Relaxed structures from a DFT study of these cases:
- MoOCl4 adsorbed on a full inhibitor layer of ethanol (bound by EtOH + OH* → C2H5O* + H2O; 5.4 per nm²) on amorphous Al2O3 with 7.2 OH per nm²
- the reaction [C2H5O]* + MoOCl4 → Cl* + [C2H5O]MoOCl3 at a full inhibitor layer of ethanol (bound by EtOH + OH* → C2H5O* + H2O; 5.4 per nm²) on amorphous Al2O3 with 7.2 OH per nm²
- the reaction O-H* + MoOCl4 → O-MoOCl3* + HCl at a full inhibitor layer of ethanol (bound by EtOH + OH* → C2H5O* + H2O; 5.4 per nm²) on amorphous Al2O3 with 7.2 OH per nm²
- MoOCl4 adsorbed on a full inhibitor layer of ethanol (bound by EtOH + OH* → C2H5O* + H2O; 5.4 per nm²), less one molecule per cell, on amorphous Al2O3 with 7.2 OH per nm²
- the reaction [C2H5O]* + MoOCl4 → Cl* + [C2H5O]MoOCl3 at a full inhibitor layer of ethanol (bound by EtOH + OH* → C2H5O* + H2O; 5.4 per nm²), less one molecule per cell, on amorphous Al2O3 with 7.2 OH per nm²
- the reaction O-H* + MoOCl4 → O-MoOCl3* + HCl at a full inhibitor layer of ethanol (bound by EtOH + OH* → C2H5O* + H2O; 5.4 per nm²), less one molecule per cell, on amorphous Al2O3 with 7.2 OH per nm²

They can include metastable forms and reference structures, such as a clean host or a free molecule. Learned potentials proposed many of the starting structures, and made any amorphous part.

A slab (Al36C12Cl3H37MoO62), relaxed in r2SCAN+rVV10 with the first 52 atoms held:
151
Lattice="10.3634 0 0 -0.0736 10.699 0 0 0 30" pbc="T T F"
H 0.559 4.656 6
H 9.607 0.713 6.199
H 5.632 10.403 6.731
O 0.467 5.129 6.829
O 9.748 10.666 6.761
H 9.216 6.821 7.071
O 5.081 10.394 7.52
H 5.85 3.325 7.611
H 1.074 0.032 7.696
O 8.667 6.339 7.703
O 9.895 2.857 7.856
O 7.309 9.059 7.923
O 7.394 1.112 8.008
O 5.21 2.731 8.013
O 2.407 3.369 8.13
Al 9.449 4.684 8.081
Al 1.776 5.05 8.104
O 2.843 6.349 8.106
Al 8.641 10.293 8.097
O 1.708 0.529 8.281
Al 1.059 2.227 8.485
Al 5.694 1.061 8.626
O 7.882 4.029 8.639
O 9.609 8.793 8.656
Al 8.473 2.212 8.85
Al 5.698 9.097 8.78
Al 8.071 7.672 8.858
O 3.776 9.044 9.201
Al 3.864 3.176 9.336
O 0.419 4.942 9.326
O 9.387 0.712 9.424
Al 3.141 7.388 9.432
O 4.031 1.361 9.509
O 6.329 7.542 9.528
Al 2.936 10.63 9.5
O 5.972 10.427 9.972
Al 6.879 4.149 10.114
O 0.801 2.328 10.245
O 5.134 4.168 10.174
Al 10.305 8.272 10.16
O 1.593 7.613 10.329
O 9.011 7.104 10.36
O 7.605 2.534 10.503
O 2.728 4.054 10.619
Al 0.226 0.58 10.739
O 4.096 6.629 10.674
Al 0.954 4.024 10.781
O 1.936 10.629 10.955
O 7.274 5.504 11.122
Al 5.875 6.843 11.183
O 9.971 9.604 11.252
Al 4.009 4.947 11.604
Al 5.855 10.112 11.643
Al 8.893 5.928 11.712
O 10.107 4.592 11.971
Al 7.984 1.818 12.101
Al 2.013 7.284 12.092
O 9.702 1.309 12.189
O 6.379 8.466 12.212
O 4.362 10.543 12.542
O 6.842 0.545 12.593
O 2.494 5.642 12.586
O 5.235 5.962 12.605
O 0.333 7.463 12.71
Al 2.521 10.421 12.67
O 4.489 3.581 12.778
Al 10.109 9.15 12.898
O 2.75 8.563 13.079
O 7.555 3.112 13.165
O 2.296 1.451 13.328
O 8.694 5.976 13.517
O 0.868 10.284 13.501
Al 0.317 1.26 13.726
Al 3.515 2.543 13.782
Al 5.993 3.34 13.821
Al 9.802 4.427 13.865
Al 7.128 8.56 13.9
Al 5.416 0.226 14.031
O 8.874 8.622 13.989
O 0.174 2.909 14.332
Al 2.323 5.391 14.32
Al 5.177 6.173 14.302
O 5.037 1.886 14.494
Al 10.023 7.127 14.517
O 0.647 5.597 14.632
O 6.546 7.153 14.735
O 3.539 6.6 14.846
O 6.675 10.028 14.831
O 2.917 3.813 14.918
O 6.046 4.741 14.923
Al 2.886 8.319 14.935
O 9.349 0.867 14.956
O 4.093 9.745 15.034
Al 7.672 5.663 15.061
O 8.681 4.225 15.325
O 1.059 8.213 15.275
H 1.782 0.076 15.606
Al 9.21 2.573 15.709
Al 8 0.152 15.823
O 8.87 6.778 15.933
H 4.485 9.685 15.923
O 7.475 1.842 16.189
H 9.915 9.243 16.212
C 2.658 3.397 16.308
H 1.591 3.194 16.398
C 0.606 9.07 16.39
H 3.205 2.461 16.452
C 1.334 10.395 16.556
H 0.713 0.446 16.936
H 4.928 1.17 16.937
O 3.066 8.171 16.858
H 6.258 3.281 16.996
H 4.203 4.671 17.11
H 2.568 5.379 17.146
O 10.037 2.414 17.219
C 6.708 2.332 17.301
C 3.143 4.455 17.261
C 9.214 6.599 17.319
H 0.7 8.484 17.301
O 8.161 9.95 17.254
H 2.171 10.336 17.25
H 10.216 6.158 17.377
Cl 5.786 8.263 17.555
C 5.642 1.353 17.743
H 8.222 4.71 17.67
H 9.237 7.589 17.775
H 6.077 0.399 18.047
C 8.207 5.734 18.041
H 7.202 6.154 17.951
H 7.394 2.536 18.13
H 0.369 4.085 18.22
H 3.002 4.124 18.291
C -0.022 3.072 18.414
Mo 3.662 8.031 18.512
H 9.778 10.044 18.524
C 8.712 10.31 18.504
H 8.744 0.699 18.643
H 5.091 1.76 18.594
H 1.901 2.096 18.648
H 9.437 3.21 19.026
H 8.443 5.707 19.108
C 0.994 2.286 19.226
O 3.57 9.538 19.23
Cl 1.695 7.075 19.325
H 0.588 1.316 19.52
H 8.06 8.53 19.554
C 8.02 9.616 19.662
H 6.97 9.901 19.736
Cl 4.756 6.47 19.873
H 1.269 2.833 20.131
H 8.518 9.889 20.596

A slab (Al36C12Cl4H38MoO62), relaxed in r2SCAN+rVV10 with the first 52 atoms held:
153
Lattice="10.3634 0 0 -0.0736 10.699 0 0 0 30" pbc="T T F"
H 0.559 4.656 6
H 9.607 0.713 6.199
H 5.632 10.403 6.731
O 0.467 5.129 6.829
O 9.748 10.666 6.761
H 9.216 6.821 7.071
O 5.081 10.394 7.52
H 5.85 3.325 7.611
H 1.074 0.032 7.696
O 8.667 6.339 7.703
O 9.895 2.857 7.856
O 7.309 9.059 7.923
O 7.394 1.112 8.008
O 5.21 2.731 8.013
O 2.407 3.369 8.13
Al 9.449 4.684 8.081
Al 1.776 5.05 8.104
O 2.843 6.349 8.106
Al 8.641 10.293 8.097
O 1.708 0.529 8.281
Al 1.059 2.227 8.485
Al 5.694 1.061 8.626
O 7.882 4.029 8.639
O 9.609 8.793 8.656
Al 8.473 2.212 8.85
Al 5.698 9.097 8.78
Al 8.071 7.672 8.858
O 3.776 9.044 9.201
Al 3.864 3.176 9.336
O 0.419 4.942 9.326
O 9.387 0.712 9.424
Al 3.141 7.388 9.432
O 4.031 1.361 9.509
O 6.329 7.542 9.528
Al 2.936 10.63 9.5
O 5.972 10.427 9.972
Al 6.879 4.149 10.114
O 0.801 2.328 10.245
O 5.134 4.168 10.174
Al 10.305 8.272 10.16
O 1.593 7.613 10.329
O 9.011 7.104 10.36
O 7.605 2.534 10.503
O 2.728 4.054 10.619
Al 0.226 0.58 10.739
O 4.096 6.629 10.674
Al 0.954 4.024 10.781
O 1.936 10.629 10.955
O 7.274 5.504 11.122
Al 5.875 6.843 11.183
O 9.971 9.604 11.252
Al 4.009 4.947 11.604
Al 5.855 10.103 11.64
Al 8.899 5.928 11.707
O 10.093 4.574 11.957
Al 8.012 1.813 12.1
Al 2.008 7.267 12.069
O 9.726 1.296 12.22
O 6.392 8.468 12.227
O 4.382 10.603 12.545
O 6.875 0.525 12.587
O 2.524 5.655 12.617
O 5.225 5.99 12.632
Al 2.544 10.46 12.64
O 0.315 7.423 12.661
O 4.512 3.565 12.766
Al 10.129 9.133 12.891
O 2.746 8.593 12.976
O 7.582 3.108 13.171
O 2.304 1.477 13.307
O 8.669 5.932 13.513
O 0.906 10.253 13.495
Al 0.398 1.246 13.755
Al 3.553 2.528 13.793
Al 6.008 3.355 13.807
Al 9.766 4.372 13.849
Al 7.134 8.558 13.938
Al 5.555 0.213 14.015
O 8.892 8.579 13.968
O 0.196 2.903 14.335
Al 5.156 6.229 14.335
Al 2.321 5.414 14.356
O 5.092 1.864 14.493
Al 10.003 7.057 14.458
O 0.625 5.533 14.591
O 4.587 9.268 14.74
O 6.56 7.156 14.814
Al 2.888 8.456 14.782
O 2.977 3.834 14.924
O 6.03 4.754 14.915
O 3.501 6.678 14.932
O 6.858 10.084 14.867
O 9.561 0.839 15.07
Al 7.667 5.63 15.068
O 1.068 8.001 15.216
O 8.668 4.18 15.362
H 4.96 9.204 15.633
H 0.805 8.774 15.741
Al 9.331 2.561 15.778
Al 8.233 0.049 15.869
O 8.892 6.746 15.904
Cl 2.462 10.2 16.238
O 7.688 1.72 16.326
C 2.731 3.367 16.303
H 3.116 2.344 16.362
H 1.654 3.319 16.452
H 5.735 1.916 16.938
H 4.505 4.312 17.089
H 6.777 3.306 17.233
H 10.046 5.671 17.226
C 9.343 6.51 17.233
O 8.538 9.676 17.158
C 6.736 2.212 17.27
O 10.235 2.563 17.262
C 3.434 4.257 17.295
H 3.026 5.271 17.281
H 9.858 7.409 17.575
H 7.629 5.322 17.791
H 0.132 9.379 17.76
H 9.968 0.297 18.029
C 8.157 6.226 18.124
H 7.471 7.074 18.11
C 9.596 9.941 18.062
Cl 5.317 8.776 18.162
H 3.289 3.846 18.297
H 0.669 4.175 18.267
C -0.005 3.311 18.426
H 1.612 6.983 18.437
H 6.935 0.613 18.69
C 7.002 1.701 18.667
H 9.394 3.743 18.739
H 7.998 1.988 19.006
O 2.5 8.694 19.031
O 3.705 0.576 19.066
H 1.506 2.013 19.248
H 8.47 6.046 19.155
H 6.262 2.104 19.363
H 3.867 6.364 19.411
C 1.983 7.417 19.372
H 8.951 8.491 19.533
C 9.225 9.547 19.478
C 0.565 2.472 19.559
Mo 3.844 9.754 19.692
H 10.243 1.669 19.837
H 8.369 10.123 19.833
H 1.119 7.613 20.02
C 3.001 6.529 20.052
H 10.065 9.728 20.154
H 2.549 5.561 20.272
H 0.748 3.086 20.446
H 3.329 6.965 20.999
Cl 5.656 9.878 21.094
Cl 2.578 9.818 21.649

A slab (Al36C10ClH33O60), relaxed in r2SCAN+rVV10 with the first 52 atoms held:
140
Lattice="10.3634 0 0 -0.0736 10.699 0 0 0 30" pbc="T T F"
H 0.559 4.656 6
H 9.607 0.713 6.199
H 5.632 10.403 6.731
O 0.467 5.129 6.829
O 9.748 10.666 6.761
H 9.216 6.821 7.071
O 5.081 10.394 7.52
H 5.85 3.325 7.611
H 1.074 0.032 7.696
O 8.667 6.339 7.703
O 9.895 2.857 7.856
O 7.309 9.059 7.923
O 7.394 1.112 8.008
O 5.21 2.731 8.013
O 2.407 3.369 8.13
Al 9.449 4.684 8.081
Al 1.776 5.05 8.104
O 2.843 6.349 8.106
Al 8.641 10.293 8.097
O 1.708 0.529 8.281
Al 1.059 2.227 8.485
Al 5.694 1.061 8.626
O 7.882 4.029 8.639
O 9.609 8.793 8.656
Al 8.473 2.212 8.85
Al 5.698 9.097 8.78
Al 8.071 7.672 8.858
O 3.776 9.044 9.201
Al 3.864 3.176 9.336
O 0.419 4.942 9.326
O 9.387 0.712 9.424
Al 3.141 7.388 9.432
O 4.031 1.361 9.509
O 6.329 7.542 9.528
Al 2.936 10.63 9.5
O 5.972 10.427 9.972
Al 6.879 4.149 10.114
O 0.801 2.328 10.245
O 5.134 4.168 10.174
Al 10.305 8.272 10.16
O 1.593 7.613 10.329
O 9.011 7.104 10.36
O 7.605 2.534 10.503
O 2.728 4.054 10.619
Al 0.226 0.58 10.739
O 4.096 6.629 10.674
Al 0.954 4.024 10.781
O 1.936 10.629 10.955
O 7.274 5.504 11.122
Al 5.875 6.843 11.183
O 9.971 9.604 11.252
Al 4.009 4.947 11.604
Al 5.873 10.113 11.641
Al 8.894 5.922 11.699
O 10.09 4.575 11.962
Al 8 1.817 12.099
Al 2.01 7.278 12.081
O 9.715 1.296 12.202
O 6.371 8.458 12.211
O 4.378 10.557 12.506
O 6.859 0.547 12.598
O 2.494 5.644 12.592
O 5.234 5.968 12.616
O 0.317 7.454 12.688
Al 2.544 10.428 12.679
O 4.49 3.58 12.765
Al 10.113 9.159 12.904
O 2.755 8.555 13.052
O 7.576 3.12 13.164
O 2.293 1.475 13.314
O 8.658 5.949 13.504
O 0.902 10.263 13.528
Al 0.354 1.246 13.734
Al 3.512 2.563 13.786
Al 5.996 3.353 13.794
Al 9.753 4.379 13.854
Al 7.101 8.539 13.902
Al 5.402 0.246 14.018
O 8.846 8.613 13.952
O 0.154 2.889 14.337
Al 2.294 5.416 14.329
Al 5.146 6.177 14.316
Al 9.98 7.079 14.445
O 5.051 1.91 14.488
O 0.603 5.547 14.594
O 6.514 7.153 14.783
O 6.63 10.004 14.83
O 2.923 3.842 14.926
O 6.026 4.736 14.916
O 3.512 6.637 14.866
Al 2.855 8.376 14.903
O 3.911 9.962 14.93
O 9.416 0.824 14.974
Al 7.648 5.641 15.057
O 1.022 8.088 15.194
O 8.645 4.192 15.355
Al 9.229 2.532 15.724
Al 8.07 0.031 15.767
O 8.869 6.769 15.884
H 3.95 10.103 15.891
H 0.86 8.364 16.107
O 7.554 1.718 16.232
C 2.653 3.418 16.313
H 3.109 2.428 16.423
H 1.575 3.302 16.422
H 5.643 2.163 16.843
H 4.328 4.499 17.139
O 8.373 9.684 17.074
C 6.666 2.239 17.226
O 10.118 2.477 17.217
H 2.796 5.385 17.218
H 9.91 5.634 17.25
C 9.266 6.516 17.231
Cl 3.027 8.544 17.204
H 6.888 3.305 17.333
C 3.252 4.393 17.292
H 9.834 7.375 17.595
H 0.002 9.4 17.582
H 7.457 5.446 17.722
H 9.827 0.308 17.897
C 9.472 9.948 17.929
H 7.396 7.204 18.028
C 8.028 6.316 18.075
H 0.453 4.12 18.245
H 3.077 4.026 18.306
C 10.159 3.244 18.381
H 6.565 0.465 18.452
C 6.797 1.527 18.552
H 9.166 3.649 18.636
H 7.813 1.617 18.94
H 8.29 6.116 19.116
H 1.298 2.003 19.301
H 6.107 1.965 19.277
H 8.943 8.473 19.423
C 9.175 9.536 19.357
C 0.326 2.435 19.552
H 8.318 10.087 19.747
H 10.016 1.613 19.802
H 10.038 9.738 19.995
H 0.442 3.066 20.437

A slab (Al36C10Cl4H34MoO62), relaxed in r2SCAN+rVV10 with the first 52 atoms held:
147
Lattice="10.3634 0 0 -0.0736 10.699 0 0 0 27.5" pbc="T T F"
H 0.559 4.656 6
H 9.607 0.713 6.199
H 5.632 10.403 6.731
O 0.467 5.129 6.829
O 9.748 10.666 6.761
H 9.216 6.821 7.071
O 5.081 10.394 7.52
H 5.85 3.325 7.611
H 1.074 0.032 7.696
O 8.667 6.339 7.703
O 9.895 2.857 7.856
O 7.309 9.059 7.923
O 7.394 1.112 8.008
O 5.21 2.731 8.013
O 2.407 3.369 8.13
Al 9.449 4.684 8.081
Al 1.776 5.05 8.104
O 2.843 6.349 8.106
Al 8.641 10.293 8.097
O 1.708 0.529 8.281
Al 1.059 2.227 8.485
Al 5.694 1.061 8.626
O 7.882 4.029 8.639
O 9.609 8.793 8.656
Al 8.473 2.212 8.85
Al 5.698 9.097 8.78
Al 8.071 7.672 8.858
O 3.776 9.044 9.201
Al 3.864 3.176 9.336
O 0.419 4.942 9.326
O 9.387 0.712 9.424
Al 3.141 7.388 9.432
O 4.031 1.361 9.509
O 6.329 7.542 9.528
Al 2.936 10.63 9.5
O 5.972 10.427 9.972
Al 6.879 4.149 10.114
O 0.801 2.328 10.245
O 5.134 4.168 10.174
Al 10.305 8.272 10.16
O 1.593 7.613 10.329
O 9.011 7.104 10.36
O 7.605 2.534 10.503
O 2.728 4.054 10.619
Al 0.226 0.58 10.739
O 4.096 6.629 10.674
Al 0.954 4.024 10.781
O 1.936 10.629 10.955
O 7.274 5.504 11.122
Al 5.875 6.843 11.183
O 9.971 9.604 11.252
Al 4.009 4.947 11.604
Al 5.883 10.114 11.637
Al 8.891 5.935 11.719
O 10.079 4.577 11.96
Al 8.011 1.815 12.092
Al 2 7.266 12.081
O 9.723 1.296 12.196
O 6.368 8.449 12.202
O 4.385 10.562 12.483
O 6.873 0.546 12.592
O 2.494 5.638 12.599
O 5.226 5.986 12.628
O 4.524 3.576 12.735
O 0.296 7.433 12.675
Al 2.555 10.414 12.675
Al 10.12 9.145 12.904
O 2.751 8.541 13.048
O 7.615 3.111 13.181
O 2.298 1.475 13.289
O 8.633 5.941 13.537
O 0.91 10.257 13.521
Al 0.381 1.25 13.708
Al 3.539 2.553 13.736
Al 6.021 3.364 13.782
Al 9.704 4.372 13.848
Al 7.083 8.504 13.88
O 8.83 8.618 13.944
Al 5.397 0.246 14.011
O 0.131 2.885 14.323
Al 2.276 5.404 14.333
Al 5.139 6.173 14.333
O 5.074 1.92 14.469
Al 9.957 7.05 14.454
O 0.583 5.529 14.593
O 6.498 7.161 14.839
O 6.626 9.98 14.802
O 2.903 3.808 14.871
O 6.02 4.731 14.911
O 3.494 6.619 14.903
Al 2.839 8.387 14.912
O 3.908 10.008 14.873
O 9.458 0.802 14.962
Al 7.636 5.643 15.209
O 0.987 8.08 15.167
O 8.638 4.183 15.379
Al 9.222 2.51 15.692
Al 8.029 10.671 15.676
H 3.907 10.096 15.844
O 8.89 6.807 15.955
H 0.766 8.518 15.998
O 7.594 1.62 16.244
H 2.967 2.218 16.194
C 2.605 3.253 16.198
H 1.527 3.22 16.318
H 8.589 7.662 16.33
O 2.983 8.752 16.675
O 8.503 9.462 16.838
H 5.017 0.96 16.968
H 6.334 3.048 16.981
H 4.378 4.089 17.083
O 10.058 2.536 17.239
H 0 10.322 17.202
C 6.797 2.119 17.321
C 3.302 4.054 17.261
H 2.924 5.078 17.297
O 6.942 5.419 17.48
H 0.4 4.449 17.621
H 1.886 7.293 17.649
C 9.614 9.684 17.698
C 5.746 1.129 17.762
C 2.76 7.958 17.792
H 10.078 8.71 17.907
H 6.198 0.175 18.042
H 3.623 7.284 17.952
C 10.107 3.672 18.057
H 9.12 4.156 18.108
H 7.465 2.361 18.155
H 3.12 3.6 18.236
Cl 6.169 8.145 18.539
H 5.212 1.517 18.632
H 8.858 0.63 18.801
H 1.736 9.491 18.911
Mo 6.823 6.022 19.036
C 2.577 8.807 19.035
C 9.194 10.337 18.999
H 3.473 9.402 19.216
H 1.2 2.846 19.416
C 0.216 3.32 19.451
H 8.442 9.725 19.501
Cl 8.86 6.848 19.643
H 10.049 10.459 19.667
Cl 4.671 5.711 19.77
H 9.89 2.617 19.923
H 2.395 8.18 19.911
H 0.28 4.213 20.078
Cl 7.302 4.201 20.372

A slab (Al36C10Cl4H34MoO62), relaxed in r2SCAN+rVV10 with the first 52 atoms held:
147
Lattice="10.3634 0 0 -0.0736 10.699 0 0 0 27.5" pbc="T T F"
H 0.559 4.656 6
H 9.607 0.713 6.199
H 5.632 10.403 6.731
O 0.467 5.129 6.829
O 9.748 10.666 6.761
H 9.216 6.821 7.071
O 5.081 10.394 7.52
H 5.85 3.325 7.611
H 1.074 0.032 7.696
O 8.667 6.339 7.703
O 9.895 2.857 7.856
O 7.309 9.059 7.923
O 7.394 1.112 8.008
O 5.21 2.731 8.013
O 2.407 3.369 8.13
Al 9.449 4.684 8.081
Al 1.776 5.05 8.104
O 2.843 6.349 8.106
Al 8.641 10.293 8.097
O 1.708 0.529 8.281
Al 1.059 2.227 8.485
Al 5.694 1.061 8.626
O 7.882 4.029 8.639
O 9.609 8.793 8.656
Al 8.473 2.212 8.85
Al 5.698 9.097 8.78
Al 8.071 7.672 8.858
O 3.776 9.044 9.201
Al 3.864 3.176 9.336
O 0.419 4.942 9.326
O 9.387 0.712 9.424
Al 3.141 7.388 9.432
O 4.031 1.361 9.509
O 6.329 7.542 9.528
Al 2.936 10.63 9.5
O 5.972 10.427 9.972
Al 6.879 4.149 10.114
O 0.801 2.328 10.245
O 5.134 4.168 10.174
Al 10.305 8.272 10.16
O 1.593 7.613 10.329
O 9.011 7.104 10.36
O 7.605 2.534 10.503
O 2.728 4.054 10.619
Al 0.226 0.58 10.739
O 4.096 6.629 10.674
Al 0.954 4.024 10.781
O 1.936 10.629 10.955
O 7.274 5.504 11.122
Al 5.875 6.843 11.183
O 9.971 9.604 11.252
Al 4.009 4.947 11.604
Al 5.878 10.118 11.637
Al 8.895 5.93 11.713
O 10.081 4.57 11.963
Al 8.007 1.817 12.095
Al 1.996 7.267 12.077
O 9.72 1.302 12.194
O 6.359 8.452 12.195
O 4.383 10.565 12.486
O 6.866 0.55 12.597
O 2.491 5.639 12.599
O 5.232 5.975 12.624
O 4.515 3.577 12.747
O 0.288 7.43 12.669
Al 2.552 10.421 12.682
Al 10.116 9.145 12.905
O 2.746 8.546 13.036
O 7.608 3.111 13.19
O 2.29 1.485 13.301
O 8.634 5.928 13.532
O 0.905 10.26 13.52
Al 0.367 1.246 13.713
Al 3.524 2.566 13.758
Al 6.013 3.365 13.792
Al 9.712 4.364 13.858
Al 7.075 8.513 13.87
O 8.819 8.614 13.932
Al 5.389 0.256 14.011
O 0.128 2.877 14.346
Al 2.275 5.425 14.336
Al 5.14 6.174 14.325
Al 9.953 7.049 14.447
O 5.061 1.924 14.486
O 0.578 5.521 14.592
O 6.5 7.162 14.816
O 6.601 9.974 14.804
O 9.418 0.795 14.936
O 2.925 3.841 14.902
O 6.024 4.736 14.923
O 3.506 6.637 14.882
Al 2.816 8.385 14.897
O 3.856 10.033 14.863
O 0.974 8.068 15.134
Al 7.641 5.649 15.163
O 8.635 4.184 15.4
Al 9.199 2.497 15.689
Al 8.012 10.656 15.685
H 3.723 10.237 15.801
O 8.875 6.798 15.946
H 0.902 8.26 16.082
O 7.566 1.617 16.233
C 2.734 3.404 16.291
H 8.565 7.651 16.32
H 3.371 2.524 16.426
H 1.692 3.104 16.4
O 2.78 8.664 16.668
O 8.473 9.453 16.855
H 5.073 0.806 17.023
H 6.245 2.997 16.975
H 0.042 10.212 17.025
H 4.184 4.785 17.083
O 10.045 2.407 17.231
C 3.146 4.491 17.249
H 2.512 5.379 17.161
C 6.77 2.099 17.317
H 0.365 4.313 17.637
H 4.032 7.34 17.638
H 4.598 9.006 17.595
C 9.689 9.598 17.588
O 6.659 5.81 17.676
C 3.688 8.387 17.692
H 10.129 8.599 17.719
C 5.794 1.056 17.805
H 6.313 0.143 18.105
H 7.444 2.389 18.128
C 10.258 3.448 18.132
H 3.05 4.126 18.271
H 9.296 3.844 18.505
H 5.24 1.432 18.669
H 9.085 0.507 18.846
H 1.631 2.495 18.985
C 3.031 8.649 19.034
C 9.462 10.216 18.95
H 2.146 8.017 19.145
H 2.713 9.693 19.099
C 0.712 2.982 19.32
Mo 6.843 6.091 19.31
Cl 9.086 6.526 19.463
H 0.051 10.334 19.473
Cl 6.486 8.311 19.64
H 8.808 9.584 19.555
H 0.15 2.254 19.907
H 3.712 8.44 19.861
H 0.971 3.823 19.969
Cl 4.741 5.741 20.187
Cl 7.367 4.063 20.253

A slab (Al36C10Cl4H34MoO62), relaxed in r2SCAN+rVV10 with the first 52 atoms held:
147
Lattice="10.3634 0 0 -0.0736 10.699 0 0 0 27.5" pbc="T T F"
H 0.559 4.656 6
H 9.607 0.713 6.199
H 5.632 10.403 6.731
O 0.467 5.129 6.829
O 9.748 10.666 6.761
H 9.216 6.821 7.071
O 5.081 10.394 7.52
H 5.85 3.325 7.611
H 1.074 0.032 7.696
O 8.667 6.339 7.703
O 9.895 2.857 7.856
O 7.309 9.059 7.923
O 7.394 1.112 8.008
O 5.21 2.731 8.013
O 2.407 3.369 8.13
Al 9.449 4.684 8.081
Al 1.776 5.05 8.104
O 2.843 6.349 8.106
Al 8.641 10.293 8.097
O 1.708 0.529 8.281
Al 1.059 2.227 8.485
Al 5.694 1.061 8.626
O 7.882 4.029 8.639
O 9.609 8.793 8.656
Al 8.473 2.212 8.85
Al 5.698 9.097 8.78
Al 8.071 7.672 8.858
O 3.776 9.044 9.201
Al 3.864 3.176 9.336
O 0.419 4.942 9.326
O 9.387 0.712 9.424
Al 3.141 7.388 9.432
O 4.031 1.361 9.509
O 6.329 7.542 9.528
Al 2.936 10.63 9.5
O 5.972 10.427 9.972
Al 6.879 4.149 10.114
O 0.801 2.328 10.245
O 5.134 4.168 10.174
Al 10.305 8.272 10.16
O 1.593 7.613 10.329
O 9.011 7.104 10.36
O 7.605 2.534 10.503
O 2.728 4.054 10.619
Al 0.226 0.58 10.739
O 4.096 6.629 10.674
Al 0.954 4.024 10.781
O 1.936 10.629 10.955
O 7.274 5.504 11.122
Al 5.875 6.843 11.183
O 9.971 9.604 11.252
Al 4.009 4.947 11.604
Al 5.883 10.114 11.637
Al 8.892 5.935 11.717
O 10.08 4.577 11.96
Al 8.011 1.815 12.092
Al 2 7.266 12.081
O 9.723 1.297 12.197
O 6.367 8.449 12.201
O 4.385 10.56 12.484
O 6.873 0.546 12.592
O 2.494 5.638 12.599
O 5.226 5.985 12.628
O 4.524 3.577 12.736
O 0.295 7.433 12.676
Al 2.555 10.414 12.677
Al 10.119 9.145 12.904
O 2.751 8.541 13.049
O 7.614 3.112 13.181
O 2.297 1.475 13.29
O 8.633 5.941 13.535
O 0.909 10.257 13.522
Al 0.38 1.249 13.709
Al 3.538 2.553 13.737
Al 6.02 3.364 13.783
Al 9.706 4.371 13.848
Al 7.083 8.506 13.879
O 8.83 8.618 13.944
Al 5.394 0.246 14.012
O 0.132 2.885 14.325
Al 2.276 5.404 14.333
Al 5.138 6.173 14.333
O 5.073 1.92 14.47
Al 9.958 7.051 14.455
O 0.582 5.529 14.593
O 6.498 7.161 14.835
O 6.623 9.98 14.802
O 2.903 3.808 14.873
O 6.021 4.731 14.912
O 3.494 6.618 14.902
Al 2.839 8.386 14.913
O 3.906 10.009 14.874
O 9.456 0.803 14.962
Al 7.637 5.644 15.196
O 0.987 8.08 15.169
O 8.638 4.183 15.378
Al 9.22 2.511 15.694
Al 8.026 10.671 15.677
H 3.907 10.095 15.846
O 8.886 6.804 15.954
H 0.766 8.518 16
O 7.591 1.62 16.245
H 2.974 2.22 16.197
C 2.609 3.253 16.201
H 1.53 3.217 16.322
H 8.582 7.66 16.328
O 2.99 8.746 16.675
O 8.497 9.46 16.838
H 5.002 0.979 16.963
H 6.342 3.048 17.002
H 4.379 4.102 17.081
O 10.055 2.537 17.24
H 0.003 10.304 17.194
C 6.798 2.111 17.329
C 3.304 4.057 17.263
H 2.917 5.077 17.306
O 6.924 5.421 17.51
H 0.391 4.452 17.618
H 1.872 7.297 17.641
C 9.613 9.673 17.693
C 5.74 1.122 17.755
C 2.753 7.951 17.79
H 10.07 8.695 17.902
H 6.184 0.157 18.008
H 3.608 7.268 17.953
C 10.106 3.672 18.06
H 9.117 4.15 18.121
H 7.467 2.336 18.166
H 3.13 3.597 18.237
H 5.217 1.494 18.639
Cl 6.169 8.147 18.598
H 8.879 0.627 18.799
H 1.741 9.498 18.901
C 2.57 8.8 19.033
C 9.204 10.33 18.995
Mo 6.819 6.016 19.069
H 3.474 9.381 19.226
H 1.217 2.854 19.405
C 0.229 3.319 19.449
H 8.446 9.726 19.499
Cl 8.866 6.831 19.654
H 10.062 10.442 19.661
Cl 4.668 5.703 19.808
H 9.912 2.609 19.923
H 2.368 8.174 19.905
H 0.29 4.211 20.078
Cl 7.303 4.189 20.394
